Relaxed surfaces of Ac3Lu2Al3O12 (Ia-3d)

Miller indices refer to the conventional cell with roughly a = 13.1 Å. A slab's termination, or an adsorbate's site, needn't be the most stable one. Unless it was free, the lattice is the bulk crystal's, which may come from another functional.

A (100) slab with Ac5AlLu2O12 beyond the crystal's formula (Ac26Al22Lu16O96), relaxed in r2SCAN:
160
Lattice="13.1212 0 0 0 13.1212 0 0 0 28.9212" pbc="T T F"
Ac 0 3.28 8.051
Ac 6.561 9.841 8.051
O 0.581 0.981 8.416
O 12.54 5.579 8.416
O 5.979 7.542 8.416
O 7.142 12.14 8.416
O 9.368 1.135 8.973
O 3.753 5.426 8.973
O 10.314 7.695 8.973
O 2.807 11.987 8.973
O 5.126 2.399 9.305
O 7.996 4.161 9.305
O 1.435 8.96 9.305
O 11.686 10.722 9.305
Ac 4.952 0.039 9.517
Ac 8.169 6.522 9.517
Ac 1.608 6.599 9.517
Ac 11.513 13.083 9.517
Al 1.662 0.117 9.562
Al 11.459 6.444 9.562
Al 4.898 6.677 9.562
Al 8.223 13.004 9.562
Lu 9.735 3.131 9.74
Lu 3.386 3.429 9.74
Lu 9.947 9.692 9.74
Lu 3.174 9.99 9.74
O 11.913 2.703 9.956
O 1.208 3.858 9.956
O 7.768 9.263 9.956
O 5.353 10.418 9.956
O 2.794 1.303 10.261
O 10.328 5.258 10.261
O 3.767 7.863 10.261
O 9.354 11.818 10.261
O 7.062 0.613 10.737
O 6.06 5.948 10.737
O 12.62 7.173 10.737
O 0.501 12.509 10.737
Ac 6.561 3.28 11.028
Ac 0 9.841 11.028
Al 0 3.28 11.194
Al 6.561 9.841 11.194
O 9.166 2.713 11.679
O 3.955 3.847 11.679
O 10.516 9.274 11.679
O 2.605 10.408 11.679
O 11.08 0.496 12.126
O 2.041 6.064 12.126
O 8.602 7.057 12.126
O 4.52 12.625 12.126
O 0.662 2.073 12.318
O 12.459 4.487 12.318
O 5.898 8.634 12.318
O 7.223 11.048 12.318
Lu 6.59 0.019 12.801
Ac 3.321 1.652 12.822
Ac 9.801 4.908 12.822
Lu 6.532 6.541 12.801
Lu 13.092 6.58 12.801
Ac 3.24 8.213 12.822
Ac 9.881 11.469 12.822
Lu 0.029 13.102 12.801
Al 9.874 1.599 12.879
Al 3.247 4.962 12.879
Al 9.807 8.159 12.879
Al 3.314 11.523 12.879
O 5.907 2.06 13.3
O 7.214 4.501 13.3
O 0.653 8.621 13.3
O 12.468 11.061 13.3
O 8.654 0.455 13.512
O 4.467 6.106 13.512
O 11.028 7.015 13.512
O 2.094 12.667 13.512
O 10.52 2.78 14.058
O 2.601 3.781 14.058
O 9.161 9.341 14.058
O 3.96 10.341 14.058
Ac 0 3.28 14.461
Al 6.561 3.28 14.461
Al 0 9.841 14.461
Ac 6.561 9.841 14.461
O 12.621 0.68 14.863
O 0.5 5.881 14.863
O 7.061 7.24 14.863
O 6.06 12.442 14.863
O 3.735 1.187 15.409
O 9.386 5.374 15.409
O 2.826 7.747 15.409
O 10.296 11.935 15.409
O 7.781 2.627 15.621
O 5.34 3.934 15.621
O 11.901 9.188 15.621
O 1.22 10.494 15.621
Al 11.439 0.033 16.043
Al 1.682 6.527 16.043
Al 8.242 6.594 16.043
Al 4.879 13.088 16.043
Ac 8.189 0.04 16.099
Lu 3.3 3.251 16.121
Lu 9.822 3.309 16.121
Ac 4.932 6.52 16.099
Ac 11.493 6.601 16.099
Lu 3.261 9.812 16.121
Lu 9.86 9.87 16.121
Ac 1.628 13.081 16.099
O 1.207 2.618 16.603
O 11.914 3.943 16.603
O 5.354 9.179 16.603
O 7.768 10.503 16.603
O 10.337 1.239 16.796
O 2.784 5.321 16.796
O 9.345 7.8 16.796
O 3.776 11.882 16.796
O 5.993 0.675 17.242
O 7.128 5.886 17.242
O 0.567 7.236 17.242
O 12.554 12.446 17.242
Al 0 3.28 17.727
Al 6.561 9.841 17.727
Ac 6.561 3.28 17.893
Ac 0 9.841 17.893
O 3.893 2.779 18.184
O 9.228 3.781 18.184
O 2.668 9.34 18.184
O 10.453 10.342 18.184
O 1.978 0.487 18.66
O 11.144 6.074 18.66
O 4.583 7.047 18.66
O 8.538 12.634 18.66
O 12.544 2.073 18.965
O 0.577 4.488 18.965
O 7.138 8.633 18.965
O 5.983 11.049 18.965
Lu 6.412 0.106 19.181
Lu 6.71 6.455 19.181
Lu 0.149 6.667 19.181
Lu 12.972 13.015 19.181
Al 3.163 1.618 19.359
Ac 9.802 1.672 19.405
Ac 3.319 4.889 19.405
Al 9.958 4.943 19.359
Al 3.397 8.178 19.359
Ac 9.879 8.232 19.405
Ac 3.242 11.449 19.405
Al 9.724 11.503 19.359
O 7.442 1.845 19.616
O 5.68 4.715 19.616
O 12.24 8.406 19.616
O 0.881 11.276 19.616
O 4.415 0.473 19.949
O 8.706 6.088 19.949
O 2.146 7.034 19.949
O 10.975 12.648 19.949
O 2.299 2.699 20.505
O 10.822 3.861 20.505
O 4.261 9.26 20.505
O 8.86 10.422 20.505
Ac 0 3.28 20.87
Ac 6.561 9.841 20.87

A (100) slab with Ac3AlLu2O8 beyond the crystal's formula (Ac24Al22Lu16O92, net moment 2 μB), relaxed in r2SCAN:
154
Lattice="13.1212 0 0 0 13.1212 0 0 0 28.9212" pbc="T T F"
Ac 0 3.28 7.975
O 12.528 0.94 8.416
O 0.594 5.62 8.416
O 3.742 1.234 9.026
O 9.379 5.326 9.026
O 2.775 7.749 8.995
O 10.346 11.932 8.995
O 8.012 2.322 9.347
O 5.109 4.239 9.347
O 11.614 8.913 9.301
O 1.507 10.768 9.301
Ac 11.591 6.562 9.408
Ac 1.53 13.12 9.408
Al 11.473 0.067 9.559
Al 1.648 6.493 9.559
Ac 4.865 6.63 9.593
Ac 8.256 13.052 9.593
Lu 3.292 3.27 9.664
Lu 9.829 3.291 9.664
Lu 3.311 9.735 9.696
Lu 9.811 9.947 9.696
O 1.183 2.681 10.01
O 11.939 3.88 10.01
Al 4.612 0.255 10.111
Al 8.51 6.305 10.111
O 5.354 9.079 10.055
O 7.767 10.603 10.055
O 10.331 1.21 10.305
O 2.79 5.351 10.305
O 9.288 7.804 10.317
O 3.833 11.878 10.317
O 0.465 7.192 10.722
O 12.656 12.49 10.722
O 6.128 0.633 10.773
O 6.993 5.928 10.773
Ac 0 9.841 10.94
Ac 6.561 3.28 11.004
Al 6.561 9.841 11.113
Al 0 3.28 11.207
O 3.933 2.651 11.602
O 9.188 3.909 11.602
O 2.632 9.279 11.635
O 10.489 10.403 11.635
O 2.06 0.471 12.099
O 11.061 6.09 12.099
O 4.497 7.01 12.141
O 8.624 12.672 12.141
O 12.451 2.071 12.347
O 0.67 4.49 12.347
O 7.224 8.629 12.336
O 5.897 11.052 12.336
Ac 9.803 1.683 12.843
Ac 3.318 4.878 12.843
Lu 0.014 6.582 12.778
Al 3.292 8.146 12.838
Ac 9.907 8.249 12.844
Ac 3.214 11.433 12.844
Al 9.829 11.536 12.838
Lu 13.107 13.1 12.778
Al 3.235 1.589 12.863
Al 9.886 4.972 12.863
Lu 6.541 6.578 12.862
Lu 6.58 13.103 12.862
O 7.223 2.066 13.308
O 5.898 4.495 13.308
O 12.464 8.627 13.286
O 0.658 11.055 13.286
O 4.478 0.445 13.464
O 8.643 6.116 13.464
O 2.08 7.003 13.491
O 11.042 12.679 13.491
O 3.947 9.303 14.038
O 9.174 10.379 14.038
O 2.618 2.755 14.06
O 10.503 3.806 14.06
Al 0 9.841 14.448
Ac 0 3.28 14.461
Al 6.561 3.28 14.473
Ac 6.561 9.841 14.461
O 0.526 0.662 14.861
O 12.596 5.898 14.861
O 6.023 7.227 14.883
O 7.099 12.455 14.883
O 9.399 1.201 15.43
O 3.722 5.36 15.43
O 10.285 7.759 15.457
O 2.836 11.923 15.457
O 5.346 2.623 15.635
O 7.775 3.938 15.635
O 1.215 9.179 15.613
O 11.907 10.503 15.613
Al 1.691 0.045 16.058
Ac 4.968 0.066 16.077
Lu 3.301 3.294 16.143
Lu 9.82 3.267 16.143
Ac 8.153 6.494 16.077
Al 11.43 6.515 16.058
Ac 1.598 6.598 16.079
Al 4.866 6.573 16.083
Lu 3.298 9.821 16.059
Lu 9.823 9.861 16.059
Al 8.256 13.109 16.083
Ac 11.524 13.083 16.079
O 11.912 2.61 16.574
O 1.209 3.951 16.574
O 7.772 9.178 16.585
O 5.349 10.504 16.585
O 2.81 1.22 16.822
O 10.312 5.341 16.822
O 3.73 7.778 16.78
O 9.391 11.904 16.78
O 7.123 0.648 17.287
O 5.998 5.912 17.287
O 12.492 7.214 17.32
O 0.629 12.468 17.32
Al 0 3.28 17.714
Al 6.561 9.841 17.808
Ac 0 9.841 17.918
Ac 6.561 3.28 17.981
O 10.474 9.408 18.149
O 2.647 10.274 18.149
O 9.21 2.815 18.199
O 3.912 3.746 18.199
O 11.051 0.49 18.616
O 2.07 6.071 18.616
O 8.598 7.114 18.604
O 4.523 12.568 18.604
Al 10.096 7.892 18.81
Al 3.025 11.79 18.81
O 0.599 2.098 18.912
O 12.522 4.463 18.912
O 5.799 8.634 18.866
O 7.323 11.048 18.866
Lu 6.454 6.591 19.225
Lu 6.667 13.091 19.225
Lu 13.111 6.572 19.257
Ac 3.349 8.145 19.328
Ac 9.772 11.537 19.328
Lu 0.01 13.11 19.257
Al 9.908 1.632 19.362
Al 3.213 4.928 19.362
Ac 3.282 1.75 19.514
Ac 9.839 4.81 19.514
O 5.633 1.773 19.62
O 7.488 4.787 19.62
O 0.959 8.39 19.575
O 12.162 11.292 19.575
O 8.652 0.505 19.926
O 4.469 6.055 19.926
O 11.075 7.023 19.895
O 2.046 12.659 19.895
O 10.781 2.687 20.505
O 2.34 3.874 20.505
Ac 0 3.28 20.946

A (100) slab with Ac8Al2Lu4O18 beyond the crystal's formula (Ac50Al44Lu32O186), relaxed in r2SCAN:
312
Lattice="18.5562 0 0 0 18.5562 0 0 0 28.9212" pbc="T T F"
Ac 2.328 2.307 8.045
Ac 11.601 2.319 7.979
Ac 2.621 11.703 7.983
O 1.104 0.288 8.433
O 9.523 1.106 8.412
O 13.676 3.544 8.412
O 3.546 4.338 8.432
O 4.467 12.972 8.359
O 6.476 1.175 8.969
O 16.725 3.468 8.966
O 10.42 6.414 9.023
O 3.507 7.391 9.008
O 15.712 10.407 9.024
O 7.462 12.809 9.013
O 1.144 15.782 9.011
O 12.775 16.79 9.017
O 7.336 5.291 9.332
O 17.883 6.573 9.312
O 14.493 7.394 9.311
O 6.591 8.636 9.342
O 16.608 14.539 9.321
O 8.701 15.811 9.31
O 5.338 16.628 9.316
O 15.867 17.902 9.33
Ac 12.846 5.716 9.405
Ac 10.344 17.48 9.402
Ac 17.418 1.126 9.516
Ac 5.788 3.505 9.52
Ac 1.183 8.027 9.543
Ac 3.501 15.13 9.534
Al 8.16 1.247 9.559
Al 15.04 3.394 9.557
Al 3.408 5.702 9.578
Ac 8.095 10.516 9.576
Ac 15.056 12.72 9.564
Al 5.777 12.75 9.564
Lu 0.041 14.018 9.63
Al 1.251 17.471 9.578
Lu 18.372 4.608 9.749
Lu 9.29 4.669 9.679
Lu 4.617 9.123 9.683
Lu 13.913 9.392 9.711
Al 17.339 10.515 9.66
Lu 9.263 13.808 9.698
Lu 13.912 18.524 9.681
Lu 4.829 0.022 9.759
O 2.692 10.331 9.902
O 1.955 12.86 9.943
O 12.005 1.059 9.996
O 3.584 1.868 9.965
O 1.065 2.774 9.959
O 11.197 3.584 9.998
O 12.981 11.316 10.048
Al 10.463 7.716 10.118
O 10.198 11.885 10.051
Al 12.729 15.504 10.129
O 5.69 11.084 10.206
O 15.008 1.786 10.305
O 8.193 2.855 10.311
O 1.758 5.691 10.263
O 12.068 8.236 10.341
O 17.44 12.134 10.311
O 11.127 14.969 10.338
O 2.894 17.513 10.27
O 14.714 4.748 10.712
O 17.835 9.186 10.695
O 8.491 18.456 10.716
O 4.729 5.408 10.759
O 9.118 8.525 10.764
O 5.425 14.032 10.757
O 14.074 14.684 10.765
O 18.476 17.783 10.751
Ac 6.918 6.944 11.02
Ac 16.189 7.012 10.971
Ac 7.004 16.169 10.985
Ac 16.314 16.236 10.998
Al 11.59 11.603 11.116
Al 2.323 2.32 11.196
Al 11.599 2.32 11.203
Al 2.313 11.588 11.174
O 9.261 5.559 11.606
O 14.761 9.23 11.635
O 8.448 13.968 11.637
O 18.519 14.742 11.619
O 13.932 17.631 11.603
O 17.667 4.72 11.683
O 4.691 8.433 11.652
O 5.534 18.471 11.693
O 17.464 1.794 12.131
O 5.736 2.844 12.141
O 12.132 5.758 12.11
O 1.796 8.172 12.113
O 8.124 11.056 12.123
O 15.049 12.142 12.129
O 2.858 15.02 12.124
O 11.065 17.44 12.11
O 1.936 1.001 12.324
O 10.271 1.938 12.342
O 12.927 2.704 12.341
O 2.704 3.644 12.322
O 11.21 10.274 12.338
O 0.999 11.213 12.318
O 3.643 11.961 12.313
O 11.979 12.928 12.337
Lu 9.245 0.002 12.779
Ac 15.097 1.102 12.825
Ac 8.104 3.528 12.83
Lu 13.951 4.634 12.777
Lu 4.634 4.658 12.812
Ac 1.106 5.814 12.836
Lu 18.542 9.284 12.806
Ac 5.788 10.399 12.827
Al 15.097 10.497 12.844
Al 8.097 12.706 12.841
Ac 17.396 12.82 12.836
Lu 4.662 13.917 12.802
Al 1.216 15.08 12.845
Ac 3.533 17.371 12.835
Lu 0.011 18.532 12.807
Al 5.816 1.209 12.883
Al 17.38 3.426 12.874
Al 10.505 5.799 12.869
Al 3.427 8.106 12.866
Ac 12.829 8.103 12.859
Lu 9.269 9.305 12.85
Lu 13.923 13.898 12.853
Ac 10.368 15.093 12.854
Al 12.691 17.398 12.869
O 6.561 5.635 13.314
O 14.915 6.568 13.285
O 17.561 7.367 13.276
O 7.347 8.289 13.312
O 15.847 14.914 13.299
O 5.635 15.83 13.298
O 8.283 16.631 13.3
O 16.635 17.565 13.299
O 7.49 1.167 13.513
O 15.707 3.471 13.504
O 3.483 6.439 13.507
O 10.434 7.492 13.464
O 16.768 10.429 13.482
O 6.433 12.762 13.492
O 12.759 15.707 13.465
O 1.153 16.749 13.493
O 13.825 10.132 14.047
O 9.369 13.063 14.046
O 13.088 0.107 14.056
O 4.517 0.839 14.059
O 0.121 3.801 14.051
O 10.106 4.538 14.06
O 3.795 9.386 14.065
O 0.847 13.802 14.052
Al 16.243 6.965 14.446
Ac 2.32 2.316 14.461
Ac 11.598 2.318 14.461
Al 6.953 6.965 14.476
Ac 2.32 11.613 14.461
Ac 11.598 11.601 14.461
Al 6.954 16.238 14.459
Al 16.241 16.238 14.462
O 10.107 0.107 14.865
O 0.122 0.839 14.862
O 4.518 3.801 14.87
O 13.089 4.538 14.861
O 0.844 9.386 14.856
O 9.37 10.132 14.874
O 13.826 13.063 14.875
O 3.792 13.802 14.869
O 15.705 1.167 15.409
O 7.489 3.471 15.417
O 1.156 6.439 15.414
O 6.427 10.429 15.439
O 16.763 12.762 15.429
O 3.486 16.749 15.428
O 12.761 7.492 15.458
O 10.436 15.707 15.456
O 16.634 5.635 15.607
O 8.28 6.568 15.637
O 5.635 7.367 15.645
O 15.848 8.289 15.609
O 7.348 14.914 15.622
O 17.56 15.83 15.623
O 14.913 16.631 15.622
O 6.56 17.565 15.622
Al 17.38 1.209 16.039
Al 5.815 3.426 16.048
Lu 13.951 0.002 16.143
Ac 8.098 1.102 16.096
Ac 15.091 3.528 16.091
Lu 9.244 4.634 16.144
Lu 0.005 4.658 16.109
Ac 3.533 5.814 16.085
Al 12.691 5.799 16.052
Al 1.212 8.106 16.055
Ac 10.366 8.103 16.062
Lu 4.653 9.284 16.115
Lu 13.926 9.305 16.071
Ac 17.407 10.399 16.094
Al 8.098 10.497 16.077
Al 15.099 12.706 16.08
Ac 5.799 12.82 16.085
Lu 9.272 13.898 16.068
Lu 18.533 13.917 16.119
Al 3.423 15.08 16.077
Ac 12.827 15.093 16.067
Ac 1.106 17.371 16.086
Al 10.504 17.398 16.052
Lu 4.628 18.532 16.115
O 2.703 1.001 16.597
O 12.925 1.938 16.579
O 10.268 2.704 16.58
O 1.935 3.644 16.599
O 11.985 10.274 16.583
O 3.64 11.213 16.603
O 0.996 11.961 16.608
O 11.216 12.928 16.584
O 5.732 1.794 16.791
O 17.46 2.844 16.781
O 11.064 5.758 16.811
O 2.843 8.172 16.808
O 15.071 11.056 16.798
O 8.146 12.142 16.793
O 1.781 15.02 16.797
O 12.13 17.44 16.812
O 5.529 4.72 17.239
O 17.661 18.471 17.228
O 13.934 5.559 17.315
O 18.505 8.433 17.27
O 8.434 9.23 17.286
O 14.748 13.968 17.285
O 4.676 14.742 17.302
O 9.264 17.631 17.318
Al 2.316 2.32 17.725
Al 11.596 2.32 17.718
Al 2.326 11.588 17.748
Al 11.605 11.603 17.805
Ac 16.277 6.944 17.901
Ac 6.881 16.236 17.923
Ac 16.191 16.169 17.936
Ac 7.006 7.012 17.95
O 8.482 4.748 18.209
O 18.466 5.408 18.163
O 14.077 8.525 18.157
O 5.361 9.186 18.226
O 17.771 14.032 18.165
O 9.121 14.684 18.156
O 4.719 17.783 18.17
O 14.704 18.456 18.206
O 8.187 1.786 18.616
O 15.003 2.855 18.61
O 11.127 8.236 18.58
O 5.755 12.134 18.61
O 12.068 14.969 18.583
O 2.881 5.691 18.658
O 17.505 11.084 18.715
O 1.745 17.513 18.651
Al 12.732 7.716 18.804
Al 10.466 15.504 18.792
O 11.19 1.059 18.925
O 11.998 3.584 18.923
O 10.214 11.316 18.873
O 12.997 11.885 18.87
O 1.055 1.868 18.956
O 3.574 2.774 18.963
O 1.947 10.331 19.02
O 2.684 12.86 18.978
Lu 18.366 0.022 19.162
Lu 4.823 4.608 19.172
Lu 13.906 4.669 19.242
Lu 0.022 9.123 19.238
Lu 9.283 9.392 19.21
Lu 13.933 13.808 19.223
Lu 9.283 18.524 19.24
Al 1.232 5.702 19.343
Al 5.856 10.515 19.262
Ac 15.1 10.516 19.345
Lu 4.598 14.018 19.292
Al 3.388 17.471 19.343
Ac 5.778 1.126 19.406
Al 15.035 1.247 19.362
Al 8.155 3.394 19.365
Ac 17.407 3.505 19.402
Ac 3.456 8.027 19.379
Ac 8.139 12.72 19.357
Al 17.418 12.75 19.357
Ac 1.138 15.13 19.387
Ac 10.349 5.716 19.516
Ac 12.851 17.48 19.519
O 15.859 5.291 19.59
O 5.313 6.573 19.609
O 8.702 7.394 19.61
O 16.604 8.636 19.579
O 6.587 14.539 19.6
O 14.494 15.811 19.612
O 17.857 16.628 19.606
O 7.328 17.902 19.592
O 12.775 6.414 19.898
O 1.132 7.391 19.913
O 7.483 10.407 19.897
O 15.733 12.809 19.908
O 3.495 15.782 19.91
O 10.42 16.79 19.904
O 16.719 1.175 19.952
O 6.47 3.468 19.955
O 3.535 0.288 20.489
O 13.672 1.106 20.51
O 9.519 3.544 20.509
O 1.093 4.338 20.489
O 0.172 12.972 20.562
Ac 2.311 2.307 20.876
Ac 11.595 2.319 20.942
Ac 2.018 11.703 20.938

A (100) slab with Ac5AlLu2O14 beyond the crystal's formula (Ac26Al22Lu16O98), relaxed in r2SCAN:
162
Lattice="13.1212 0 0 0 13.1212 0 0 0 29.773" pbc="T T F"
O 2.298 3.543 8.002
Ac 0.16 3.247 8.38
Ac 6.588 9.851 8.457
O 7.152 12.137 8.84
O 0.495 0.82 8.865
O 12.573 5.623 8.851
O 6.027 7.568 8.864
O 9.357 1.14 9.425
O 10.343 7.716 9.421
O 2.802 11.925 9.412
O 3.867 5.454 9.519
O 5.137 2.363 9.698
O 8.014 4.168 9.734
O 1.468 8.904 9.76
O 11.704 10.722 9.759
Ac 4.945 0.021 9.914
Lu 3.304 3.383 9.871
Ac 1.631 6.485 9.918
Ac 8.212 6.531 9.942
Al 1.638 0.048 9.983
Ac 11.528 0.002 9.984
Al 11.493 6.452 9.991
Al 4.972 6.726 10.037
Al 8.217 13.006 9.995
Lu 9.775 3.128 10.168
Lu 9.955 9.705 10.184
Lu 3.199 9.957 10.192
O 11.904 2.647 10.434
O 7.788 9.274 10.382
O 5.366 10.418 10.369
O 1.193 3.887 10.524
O 2.779 1.261 10.618
O 10.346 5.266 10.678
O 3.813 7.88 10.724
O 9.348 11.813 10.695
O 7.036 0.607 11.149
O 6.14 5.981 11.179
O 12.644 7.172 11.172
O 0.516 12.465 11.215
Ac 6.491 3.319 11.431
Ac 0.017 9.818 11.48
Al 13.091 3.264 11.64
Al 6.573 9.85 11.615
O 3.928 3.831 12.005
O 9.17 2.712 12.102
O 10.529 9.279 12.115
O 2.614 10.396 12.121
O 2.047 6.088 12.544
O 8.625 7.059 12.544
O 4.503 12.627 12.535
O 11.076 0.475 12.587
O 5.912 8.646 12.744
O 7.222 11.061 12.741
O 0.638 2.045 12.775
O 12.426 4.478 12.781
Lu 6.567 0.035 13.215
Ac 3.268 1.678 13.156
Al 3.265 4.946 13.22
Lu 6.558 6.56 13.239
Lu 13.103 6.56 13.222
Al 9.868 1.595 13.306
Ac 9.805 4.896 13.257
Ac 3.233 8.203 13.273
Al 9.821 8.156 13.307
Al 3.306 11.533 13.319
Ac 9.881 11.47 13.269
Lu 0.028 13.079 13.279
O 5.905 2.082 13.695
O 7.221 4.51 13.711
O 0.65 8.615 13.745
O 12.457 11.037 13.738
O 8.64 0.451 13.932
O 4.482 6.093 13.897
O 11.038 7.015 13.943
O 2.088 12.667 13.958
O 2.622 3.785 14.435
O 10.515 2.768 14.489
O 9.155 9.332 14.479
O 3.957 10.35 14.498
Ac 0.007 3.273 14.886
Al 6.569 3.286 14.864
Al 13.116 9.832 14.909
Ac 6.54 9.861 14.886
O 12.616 0.659 15.338
O 0.512 5.886 15.284
O 7.069 7.247 15.294
O 6.051 12.445 15.275
O 3.735 1.193 15.815
O 9.386 5.364 15.83
O 2.829 7.761 15.84
O 10.308 11.92 15.876
O 7.786 2.63 16.028
O 5.365 3.944 16.034
O 11.892 9.181 16.062
O 1.198 10.496 16.078
Ac 8.198 0.048 16.5
Lu 3.322 3.252 16.494
Al 1.685 6.533 16.467
Ac 4.931 6.521 16.504
Al 8.245 6.58 16.466
Ac 11.505 6.597 16.516
Lu 9.841 9.843 16.534
Al 4.869 13.096 16.454
Ac 1.602 0.012 16.617
Al 11.455 0.015 16.552
Lu 9.842 3.298 16.551
Lu 3.245 9.834 16.558
O 1.236 2.643 16.998
O 11.923 3.976 16.992
O 5.341 9.179 17.031
O 7.756 10.49 17.029
O 10.314 1.234 17.229
O 2.805 5.326 17.186
O 9.343 7.777 17.229
O 3.774 11.898 17.238
O 6.006 0.667 17.652
O 7.122 5.872 17.658
O 0.569 7.232 17.671
O 12.57 12.473 17.768
Al 0.016 3.31 18.133
Al 6.552 9.829 18.158
Ac 6.583 3.263 18.293
Ac 13.082 9.91 18.342
O 3.937 2.764 18.558
O 9.229 3.758 18.601
O 2.674 9.366 18.624
O 10.42 10.261 18.594
O 8.522 12.589 19.049
O 11.135 6.056 19.095
O 4.589 7.054 19.078
O 2.019 0.501 19.155
O 12.514 2.087 19.249
O 0.633 4.497 19.339
O 7.128 8.614 19.391
O 5.983 11.036 19.404
Lu 6.445 0.082 19.581
Lu 6.697 6.447 19.589
Lu 0.152 6.627 19.605
Al 9.676 11.43 19.736
Al 3.233 1.643 19.79
Ac 3.278 4.874 19.789
Al 9.949 4.909 19.782
Al 3.396 8.184 19.778
Ac 9.87 8.19 19.831
Ac 9.916 1.649 19.855
Ac 3.259 11.457 19.859
Lu 13.018 13.097 19.902
O 7.498 1.813 20.013
O 5.68 4.698 20.014
O 12.233 8.388 20.039
O 0.918 11.265 20.075
O 2.14 7.044 20.348
O 10.947 12.534 20.254
O 4.477 0.478 20.361
O 8.685 6.059 20.352
O 2.461 2.786 20.908
O 10.778 3.829 20.922
O 4.264 9.25 20.933
O 8.833 10.375 20.909
Ac 6.55 9.813 21.316
Ac 0.033 3.121 21.393
O 12.859 0.983 21.771

A (100) slab with Ac5AlLu2O14 beyond the crystal's formula (Ac26Al22Lu16O98, net moment 3.5 μB), relaxed in r2SCAN:
162
Lattice="13.1212 0 0 0 13.1212 0 0 0 29.773" pbc="T T F"
O 2.325 4.126 8.093
Ac 0.172 3.308 8.442
Ac 6.606 9.861 8.455
O 7.169 12.144 8.843
O 0.558 0.89 8.863
O 12.547 5.596 8.868
O 6.026 7.58 8.852
O 9.376 1.143 9.421
O 10.341 7.713 9.42
O 2.821 11.943 9.405
O 3.885 5.426 9.516
O 5.138 2.365 9.703
O 8.011 4.171 9.735
O 1.485 8.911 9.727
O 11.723 10.718 9.75
Ac 4.966 0.02 9.93
Ac 1.621 6.469 9.885
Ac 11.553 0.002 9.96
Al 1.661 0.068 9.984
Lu 3.322 3.382 9.977
Al 11.483 6.447 10.001
Ac 8.212 6.536 9.95
Al 4.972 6.741 10.017
Al 8.239 13.009 9.997
Lu 9.771 3.133 10.171
Lu 9.969 9.707 10.177
Lu 3.21 9.975 10.18
O 11.912 2.673 10.401
O 7.797 9.277 10.381
O 5.376 10.419 10.365
O 2.806 1.266 10.643
O 1.198 3.862 10.554
O 10.33 5.274 10.701
O 3.794 7.878 10.697
O 9.372 11.817 10.69
O 7.059 0.609 11.157
O 6.118 5.987 11.173
O 12.655 7.171 11.162
O 0.526 12.473 11.197
Ac 6.513 3.311 11.437
Ac 0.025 9.813 11.474
Al 6.581 9.848 11.614
Al 13.081 3.254 11.653
O 3.944 3.83 12.022
O 9.174 2.711 12.105
O 10.536 9.277 12.11
O 2.619 10.393 12.112
O 2.052 6.074 12.541
O 8.618 7.062 12.549
O 4.519 12.619 12.543
O 11.085 0.482 12.573
O 5.91 8.643 12.736
O 7.231 11.056 12.742
O 0.636 2.038 12.778
O 12.418 4.472 12.784
Lu 6.584 0.031 13.222
Ac 3.289 1.666 13.187
Al 3.268 4.942 13.235
Lu 6.554 6.556 13.24
Lu 13.108 6.553 13.215
Al 9.878 1.594 13.306
Ac 9.803 4.897 13.265
Ac 3.234 8.194 13.261
Al 9.823 8.157 13.303
Al 3.316 11.523 13.314
Ac 9.889 11.47 13.259
Lu 0.033 13.077 13.266
O 5.912 2.074 13.704
O 7.218 4.506 13.714
O 0.655 8.61 13.737
O 12.465 11.032 13.728
O 8.653 0.449 13.937
O 4.482 6.092 13.905
O 11.04 7.015 13.936
O 2.097 12.658 13.952
O 2.629 3.777 14.444
O 10.52 2.764 14.493
O 9.16 9.335 14.477
O 3.962 10.338 14.493
Ac 0.01 3.27 14.886
Al 6.573 3.282 14.871
Al 13.12 9.828 14.902
Ac 6.547 9.854 14.886
O 12.625 0.651 15.329
O 0.516 5.881 15.28
O 7.067 7.242 15.296
O 6.064 12.44 15.28
O 3.743 1.184 15.821
O 9.387 5.361 15.837
O 2.831 7.749 15.836
O 10.309 11.919 15.868
O 7.791 2.626 16.036
O 5.369 3.937 16.045
O 11.895 9.183 16.059
O 1.206 10.489 16.069
Ac 8.208 0.046 16.512
Al 11.46 0.012 16.538
Lu 3.325 3.247 16.507
Al 1.686 6.524 16.467
Ac 4.931 6.512 16.514
Al 8.245 6.578 16.47
Ac 11.505 6.598 16.508
Lu 9.846 9.847 16.533
Al 4.879 13.086 16.459
Lu 9.849 3.293 16.558
Lu 3.25 9.817 16.551
Ac 1.615 13.112 16.586
O 1.243 2.645 16.995
O 11.929 3.983 16.989
O 5.345 9.17 17.031
O 7.758 10.492 17.037
O 10.328 1.228 17.232
O 2.798 5.316 17.2
O 9.34 7.783 17.224
O 3.783 11.883 17.23
O 6.008 0.661 17.661
O 7.125 5.865 17.663
O 0.569 7.228 17.668
O 12.572 12.457 17.751
Al 0.027 3.32 18.12
Al 6.553 9.821 18.159
Ac 6.588 3.255 18.299
Ac 13.09 9.889 18.336
O 3.928 2.755 18.576
O 9.23 3.747 18.611
O 2.671 9.343 18.616
O 10.414 10.284 18.6
O 2.015 0.474 19.13
O 11.128 6.071 19.072
O 4.584 7.029 19.083
O 8.524 12.607 19.076
O 12.539 2.083 19.219
O 0.608 4.489 19.372
O 7.125 8.604 19.392
O 5.982 11.025 19.408
Lu 6.427 0.07 19.592
Lu 6.694 6.432 19.596
Lu 0.148 6.63 19.602
Al 3.212 1.619 19.789
Ac 3.278 4.848 19.813
Al 9.954 4.918 19.772
Al 3.392 8.163 19.776
Ac 9.865 8.189 19.823
Ac 3.26 11.435 19.843
Al 9.661 11.429 19.756
Lu 13.019 13.08 19.796
Ac 9.932 1.659 19.888
O 7.491 1.795 20.046
O 5.684 4.678 20.023
O 12.23 8.39 20.038
O 0.915 11.264 20.07
O 10.976 12.517 20.257
O 4.459 0.46 20.368
O 8.688 6.06 20.353
O 2.138 7.025 20.352
O 2.39 2.722 20.91
O 10.805 3.855 20.905
O 4.257 9.233 20.93
O 8.822 10.376 20.921
Ac 13.094 3.108 21.331
Ac 6.541 9.795 21.318
O 12.275 0.956 21.68
